Relaxed structures from a DFT study of these cases:
- Hf(NO3)4 adsorbed on Si(100)-(2×1), with one H on each dimer atom
- the reaction Hf(NO3)4 → HfN4O12* (in which the surface's Si-Si bond parts) on Si(100)-(2×1), with one H on each dimer atom
- the reaction Si-H* + Hf(NO3)4 → Si-Hf(NO3)3* + HNO3 on Si(100)-(2×1), with one H on each dimer atom
- the reaction Hf(NO3)4 → Hf(NO3)3* + NO3* (opening one of the surface's Si-Si bonds) on Si(100)-(2×1), with one H on each dimer atom

They can include metastable forms and reference structures, such as a clean host or a free molecule. Learned potentials proposed many of the starting structures, and made any amorphous part.

A slab (H24HfN4O12Si56), relaxed in r2SCAN+rVV10 with the first 32 atoms held:
97
Lattice="10.8715 0 0 0 10.8715 0 0 0 32.5" pbc="T T F"
H 0.806 0.806 6.005
H 6.239 0.804 6
H 1.912 1.912 6.005
H 7.35 1.914 6
H 3.524 3.524 6.005
H 8.957 3.522 6
H 4.63 4.63 6.005
H 10.068 4.632 6
H 0.804 6.239 6
H 6.242 6.242 6.005
H 7.348 7.348 6.005
H 1.914 7.35 6
H 3.522 8.957 6
H 8.959 8.959 6.005
H 4.632 10.068 6
H 10.066 10.066 6.005
Si 0 0 6.928
Si 5.436 0 6.928
Si 2.718 2.718 6.928
Si 8.154 2.718 6.928
Si 0 5.436 6.928
Si 5.436 5.436 6.928
Si 2.718 8.154 6.928
Si 8.154 8.154 6.928
Si 4.077 1.359 8.287
Si 9.513 1.359 8.287
Si 1.359 4.077 8.287
Si 6.795 4.077 8.287
Si 4.077 6.795 8.287
Si 9.513 6.795 8.287
Si 1.359 9.513 8.287
Si 6.795 9.513 8.287
Si 8.13 0.024 9.645
Si 5.46 2.694 9.645
Si 10.848 2.74 9.643
Si 8.176 5.412 9.643
Si 2.695 5.457 9.643
Si 0.021 8.131 9.643
Si 5.414 8.179 9.642
Si 2.743 10.85 9.642
Si 1.36 1.359 10.916
Si 4.077 4.075 10.919
Si 6.795 6.796 10.916
Si 9.511 9.513 10.919
Si 6.797 1.361 11.09
Si 9.504 4.068 11.082
Si 1.357 6.793 11.08
Si 4.087 9.522 11.081
Si 0 0.003 12.231
Si 2.718 2.716 12.236
Si 5.438 5.436 12.23
Si 8.152 8.154 12.236
Si 5.443 0.007 12.498
Si 8.15 2.714 12.502
Si 10.862 5.426 12.472
Si 2.725 8.16 12.463
Si 9.597 1.278 13.739
Si 4 1.44 13.74
Si 1.42 3.998 13.716
Si 6.714 4.161 13.738
Si 4.152 6.732 13.704
Si 9.433 6.856 13.715
Si 6.875 9.435 13.741
Si 1.297 9.588 13.705
Si 2.212 0.497 14.945
Si 4.884 3.274 14.93
Si 3.19 4.966 14.919
Si 5.932 7.647 14.945
Si 10.402 8.625 14.919
Si 8.71 10.319 14.929
Si 0.517 2.205 14.954
Si 7.641 5.953 14.953
H 2.579 0.098 16.334
H 2.824 5.338 16.318
H 5.532 8.014 16.333
H 10.774 8.258 16.317
H 0.156 2.58 16.352
H 5.191 2.986 16.36
H 8.016 5.591 16.35
H 8.424 10.626 16.359
O 8.211 2.788 16.632
O 6.715 1.279 17.154
N 7.609 2.173 17.447
O 2.915 2.426 18.402
O 7.876 8.343 18.383
O 4.221 0.671 18.474
O 6.12 9.646 18.468
N 3.94 1.915 18.696
O 7.761 2.313 18.723
N 7.364 9.366 18.684
Hf 6.258 0.81 19.227
O 4.924 2.541 19.271
O 7.991 10.348 19.262
O 5.428 10.846 21.065
O 6.95 1.493 21.174
N 6.168 0.708 21.845
O 6.129 0.661 23.025

A slab (H24HfN4O12Si56), relaxed in r2SCAN+rVV10 with the first 32 atoms held:
97
Lattice="10.8715 0 0 0 10.8715 0 0 0 32.5" pbc="T T F"
H 0.806 0.806 6.005
H 6.239 0.804 6
H 1.912 1.912 6.005
H 7.35 1.914 6
H 3.524 3.524 6.005
H 8.957 3.522 6
H 4.63 4.63 6.005
H 10.068 4.632 6
H 0.804 6.239 6
H 6.242 6.242 6.005
H 7.348 7.348 6.005
H 1.914 7.35 6
H 3.522 8.957 6
H 8.959 8.959 6.005
H 4.632 10.068 6
H 10.066 10.066 6.005
Si 0 0 6.928
Si 5.436 0 6.928
Si 2.718 2.718 6.928
Si 8.154 2.718 6.928
Si 0 5.436 6.928
Si 5.436 5.436 6.928
Si 2.718 8.154 6.928
Si 8.154 8.154 6.928
Si 4.077 1.359 8.287
Si 9.513 1.359 8.287
Si 1.359 4.077 8.287
Si 6.795 4.077 8.287
Si 4.077 6.795 8.287
Si 9.513 6.795 8.287
Si 1.359 9.513 8.287
Si 6.795 9.513 8.287
Si 8.13 0.025 9.643
Si 5.461 2.693 9.644
Si 10.87 2.731 9.644
Si 8.156 5.42 9.639
Si 2.694 5.462 9.644
Si 0.022 8.135 9.64
Si 5.419 8.16 9.647
Si 2.738 10.859 9.649
Si 4.078 4.078 10.916
Si 9.515 9.517 10.915
Si 1.389 1.379 10.962
Si 9.503 4.072 11.03
Si 6.775 6.773 10.959
Si 6.793 1.358 11.086
Si 1.358 6.803 11.078
Si 4.077 9.504 11.06
Si 0.008 0.002 12.237
Si 8.148 8.161 12.23
Si 2.757 2.762 12.296
Si 5.405 5.394 12.291
Si 10.816 5.448 12.422
Si 8.184 2.722 12.455
Si 2.723 8.165 12.477
Si 5.422 10.853 12.464
Si 9.589 1.278 13.724
Si 1.335 4.028 13.679
Si 6.778 4.147 13.734
Si 4.145 6.736 13.748
Si 9.434 6.881 13.712
Si 6.868 9.441 13.719
Si 1.293 9.599 13.732
Si 4.022 1.411 13.754
Si 0.492 2.222 14.948
Si 10.375 8.657 14.938
Si 8.667 10.353 14.94
Si 2.204 0.52 14.969
Si 5.625 2.567 15.033
Si 2.703 5.369 15.013
Si 7.663 5.963 14.956
Si 5.952 7.66 14.953
H 6.628 1.552 15.453
O 3.317 4.031 15.895
H 1.945 6.239 15.959
H 0.115 2.616 16.336
H 8.066 5.586 16.341
H 5.587 8.063 16.341
H 10.742 8.267 16.329
H 8.303 10.717 16.339
H 2.562 0.143 16.367
O 5.198 3.061 16.622
O 5.04 5.343 16.636
N 4.372 4.144 16.831
N 2.551 6.993 18.537
O 1.63 7.733 18.467
O 2.445 5.703 18.558
O 3.787 7.383 18.591
Hf 4.617 5.373 18.658
O 6.387 6.629 18.874
O 6.581 4.498 19.101
N 7.195 5.638 19.088
O 8.362 5.764 19.25
O 3.979 3.668 19.822
O 4.423 5.51 20.858
N 4.045 4.277 20.971
O 3.785 3.755 22.001
